Relaxed structures: IrSeBr

Hydrostatic pressure was applied to IrSeBr. The atoms and the lattice relaxed at each pressure.

IrSeBr (Pmmn), relaxed in LDA (VASP):
{"group": "Pmmn", "origin": 2, "cell": {"a": 3.692, "b": 4.849, "c": 7.501}, "sites": [["Br", "2b", 0.25, 0.75, 0.3724], ["Ir", "2a", 0.25, 0.25, 0.856], ["Se", "2b", 0.25, 0.75, 0.9323]]}

IrSeBr (Pmmn), relaxed in BEEF-vdW (VASP):
{"group": "Pmmn", "origin": 2, "cell": {"a": 3.751, "b": 4.959, "c": 8.421}, "sites": [["Br", "2b", 0.25, 0.75, 0.343], ["Ir", "2a", 0.25, 0.25, 0.8699], ["Se", "2b", 0.25, 0.75, 0.9382]]}

IrSeBr (Pmmn), relaxed in r2SCAN+rVV10 (VASP):
{"group": "Pmmn", "origin": 2, "cell": {"a": 3.712, "b": 4.884, "c": 7.731}, "sites": [["Br", "2b", 0.25, 0.75, 0.3659], ["Ir", "2a", 0.25, 0.25, 0.8609], ["Se", "2b", 0.25, 0.75, 0.9318]]}

IrSeBr (Pmmn), relaxed in HSE06+D3(BJ) (VASP):
{"group": "Pmmn", "origin": 2, "cell": {"a": 3.688, "b": 4.813, "c": 7.485}, "sites": [["Br", "2b", 0.25, 0.75, 0.3725], ["Ir", "2a", 0.25, 0.25, 0.8568], ["Se", "2b", 0.25, 0.75, 0.9298]]}

IrSeBr (Pmmn), at 1 GPa, relaxed in r2SCAN+D3(BJ) (our DFT code):
{"group": "Pmmn", "origin": 2, "cell": {"a": 3.7, "b": 4.864, "c": 7.507}, "sites": [["Br", "2b", 0.25, 0.75, 0.3741], ["Ir", "2a", 0.25, 0.25, 0.8576], ["Se", "2b", 0.25, 0.75, 0.9296]]}

IrSeBr (Pmmn), at 1 GPa, relaxed in rVV10 (our DFT code):
{"group": "Pmmn", "origin": 2, "cell": {"a": 3.77, "b": 4.987, "c": 7.472}, "sites": [["Br", "2b", 0.25, 0.75, 0.3828], ["Ir", "2a", 0.25, 0.25, 0.8535], ["Se", "2b", 0.25, 0.75, 0.9284]]}

IrSeBr (Pmmn), at 1 GPa, relaxed in LDA (VASP):
{"group": "Pmmn", "origin": 2, "cell": {"a": 3.688, "b": 4.84, "c": 7.306}, "sites": [["Br", "2b", 0.25, 0.75, 0.3808], ["Ir", "2a", 0.25, 0.25, 0.8527], ["Se", "2b", 0.25, 0.75, 0.93]]}

IrSeBr (Pmmn), at 1 GPa, relaxed in BEEF-vdW (VASP):
{"group": "Pmmn", "origin": 2, "cell": {"a": 3.745, "b": 4.948, "c": 8.005}, "sites": [["Br", "2b", 0.25, 0.75, 0.3586], ["Ir", "2a", 0.25, 0.25, 0.8637], ["Se", "2b", 0.25, 0.75, 0.9344]]}

IrSeBr (Pmmn), at 1 GPa, relaxed in r2SCAN+rVV10 (VASP):
{"group": "Pmmn", "origin": 2, "cell": {"a": 3.709, "b": 4.875, "c": 7.505}, "sites": [["Br", "2b", 0.25, 0.75, 0.375], ["Ir", "2a", 0.25, 0.25, 0.8571], ["Se", "2b", 0.25, 0.75, 0.9294]]}

IrSeBr (Pmmn), at 1 GPa, relaxed in HSE06+D3(BJ) (VASP):
{"group": "Pmmn", "origin": 2, "cell": {"a": 3.685, "b": 4.806, "c": 7.3}, "sites": [["Br", "2b", 0.25, 0.75, 0.38], ["Ir", "2a", 0.25, 0.25, 0.8537], ["Se", "2b", 0.25, 0.75, 0.9278]]}

IrSeBr (Pmmn), at 2 GPa, relaxed in r2SCAN+D3(BJ) (our DFT code):
{"group": "Pmmn", "origin": 2, "cell": {"a": 3.696, "b": 4.855, "c": 7.349}, "sites": [["Br", "2b", 0.25, 0.75, 0.3805], ["Ir", "2a", 0.25, 0.25, 0.8549], ["Se", "2b", 0.25, 0.75, 0.9278]]}

IrSeBr (Pmmn), at 2 GPa, relaxed in rVV10 (our DFT code):
{"group": "Pmmn", "origin": 2, "cell": {"a": 3.762, "b": 4.976, "c": 7.339}, "sites": [["Br", "2b", 0.25, 0.75, 0.3881], ["Ir", "2a", 0.25, 0.25, 0.8514], ["Se", "2b", 0.25, 0.75, 0.9267]]}

IrSeBr (Pmmn), at 2 GPa, relaxed in LDA (VASP):
{"group": "Pmmn", "origin": 2, "cell": {"a": 3.682, "b": 4.831, "c": 7.171}, "sites": [["Br", "2b", 0.25, 0.75, 0.3867], ["Ir", "2a", 0.25, 0.25, 0.8503], ["Se", "2b", 0.25, 0.75, 0.9283]]}

IrSeBr (Pmmn), at 2 GPa, relaxed in BEEF-vdW (VASP):
{"group": "Pmmn", "origin": 2, "cell": {"a": 3.739, "b": 4.938, "c": 7.698}, "sites": [["Br", "2b", 0.25, 0.75, 0.3707], ["Ir", "2a", 0.25, 0.25, 0.8587], ["Se", "2b", 0.25, 0.75, 0.9314]]}

IrSeBr (Pmmn), at 2 GPa, relaxed in r2SCAN+rVV10 (VASP):
{"group": "Pmmn", "origin": 2, "cell": {"a": 3.704, "b": 4.867, "c": 7.356}, "sites": [["Br", "2b", 0.25, 0.75, 0.381], ["Ir", "2a", 0.25, 0.25, 0.8546], ["Se", "2b", 0.25, 0.75, 0.9276]]}

IrSeBr (Pmmn), at 2 GPa, relaxed in HSE06+D3(BJ) (VASP):
{"group": "Pmmn", "origin": 2, "cell": {"a": 3.68, "b": 4.798, "c": 7.167}, "sites": [["Br", "2b", 0.25, 0.75, 0.3855], ["Ir", "2a", 0.25, 0.25, 0.8514], ["Se", "2b", 0.25, 0.75, 0.9262]]}

IrSeBr (Pmmn), at 3 GPa, relaxed in r2SCAN+D3(BJ) (our DFT code):
{"group": "Pmmn", "origin": 2, "cell": {"a": 3.69, "b": 4.847, "c": 7.231}, "sites": [["Br", "2b", 0.25, 0.75, 0.3854], ["Ir", "2a", 0.25, 0.25, 0.8529], ["Se", "2b", 0.25, 0.75, 0.9263]]}

IrSeBr (Pmmn), at 3 GPa, relaxed in rVV10 (our DFT code):
{"group": "Pmmn", "origin": 2, "cell": {"a": 3.755, "b": 4.964, "c": 7.236}, "sites": [["Br", "2b", 0.25, 0.75, 0.3924], ["Ir", "2a", 0.25, 0.25, 0.8497], ["Se", "2b", 0.25, 0.75, 0.9252]]}

IrSeBr (Pmmn), at 3 GPa, relaxed in LDA (VASP):
{"group": "Pmmn", "origin": 2, "cell": {"a": 3.676, "b": 4.823, "c": 7.068}, "sites": [["Br", "2b", 0.25, 0.75, 0.3912], ["Ir", "2a", 0.25, 0.25, 0.8486], ["Se", "2b", 0.25, 0.75, 0.9268]]}

IrSeBr (Pmmn), at 3 GPa, relaxed in BEEF-vdW (VASP):
{"group": "Pmmn", "origin": 2, "cell": {"a": 3.733, "b": 4.928, "c": 7.498}, "sites": [["Br", "2b", 0.25, 0.75, 0.3788], ["Ir", "2a", 0.25, 0.25, 0.8554], ["Se", "2b", 0.25, 0.75, 0.9292]]}

IrSeBr (Pmmn), at 3 GPa, relaxed in r2SCAN+rVV10 (VASP):
{"group": "Pmmn", "origin": 2, "cell": {"a": 3.698, "b": 4.861, "c": 7.234}, "sites": [["Br", "2b", 0.25, 0.75, 0.3861], ["Ir", "2a", 0.25, 0.25, 0.8525], ["Se", "2b", 0.25, 0.75, 0.9261]]}

IrSeBr (Pmmn), at 3 GPa, relaxed in HSE06+D3(BJ) (VASP):
{"group": "Pmmn", "origin": 2, "cell": {"a": 3.675, "b": 4.791, "c": 7.065}, "sites": [["Br", "2b", 0.25, 0.75, 0.3899], ["Ir", "2a", 0.25, 0.25, 0.8495], ["Se", "2b", 0.25, 0.75, 0.925]]}
